Crystal record: RuF2I2 (Cmmm)

This crystal was built from RuF2Br2 (Cmmm; itself a constructed crystal) by replacing Br by I.

Structure relaxed by rVV10 in our DFT code. Also run on that structure: the hybrid HISS (our DFT code) and the hybrid HSE06 (our DFT code). Relaxed separately: r2SCAN+rVV10 (VASP).

Computing times, on virtual CPUs of a shared AMD EPYC server
Method | k-points | One run
rVV10 (our DFT code) | 5×5×7 | 32 s on 1 CPU
MS-PBEl (VASP) | 5×5×7 | not given
r2SCAN+rVV10 (VASP) | 5×5×7 | not given
HISS (our DFT code) | 3×3×4 | 66 s on 1 CPU
HSE06 (our DFT code) | 3×3×4 | 56 s on 1 CPU
PBEsol+DMFT (w2dynamics) | 10×8×8 | not given
One run is the wall time to compute the 5-atom cell from scratch, at fixed geometry with those k-points, plus any analysis of its bands, orbitals and charges, which differs between methods. DMFT's k-points and times are for primitive cells, which can have fewer atoms, and one run covers its bands and all the iterations of its loop.

Spin-orbit coupling is left out of the properties listed below, though the crystal holds I. The formation energy's elemental references include the I2 molecule. HISS is a doubly range-separated hybrid on PBE, with exact exchange only at middle range. Bulk RuF2I2 was computed with parallel spins. At its relaxed geometry under rVV10, the lower of two antiparallel starts ends about 70 meV per magnetic atom lower, so the moment, gap and stability given are not the ground state's. The geometry comes from the rVV10 functional, which tends to make lattice constants too large, by up to about 3%.

data_RuF2I2
_symmetry_space_group_name_H-M 'Cmmm'
_symmetry_Int_Tables_number 65
_cell_length_a 7.13
_cell_length_b 7.521
_cell_length_c 3.992
_cell_angle_alpha 90
_cell_angle_beta 90
_cell_angle_gamma 90
loop_
_atom_site_label
_atom_site_fract_x
_atom_site_fract_y
_atom_site_fract_z
F1 0.2752 0 0
I1 0 0.2433 0.5
Ru1 0 0 0

Ru has 2 F at 1.96 and 4 I at 2.71 Å.

Property | Method and value
Band gap (eV) | rVV10 gives 0.00, r2SCAN+rVV10 gives 0.35
Formation energy (eV/atom) | rVV10 gives −1.192
Spin moment per atom (μB) | rVV10 gives 0.20, r2SCAN+rVV10 gives 0.40, HISS gives 0.40, HSE06 gives 0.40
Volume per atom (Å³) | rVV10 gives 21.41
Bulk modulus (GPa) | rVV10 gives 34
Shear modulus (GPa) | rVV10 gives 20

It has no band gap in rVV10. Local-orbital PBEsol in the program CP2K disagrees on the spin moment per atom, giving 0.04 μB. Dynamical mean-field theory (PBEsol+DMFT in w2dynamics; U = 4.8 eV and J = 0.62 eV on Ru d; a static U of 12 eV on F p and 3 eV on I p) describes the paramagnet at 600 K. Such results depend on U and J, and some true Mott insulators stay metals. The paramagnet is a Fermi liquid. It has a mass enhancement of 1.7 and unscreened d moments of up to 0.7 μB.

At 0 K, rVV10 finds no imaginary vibration at the zone centre.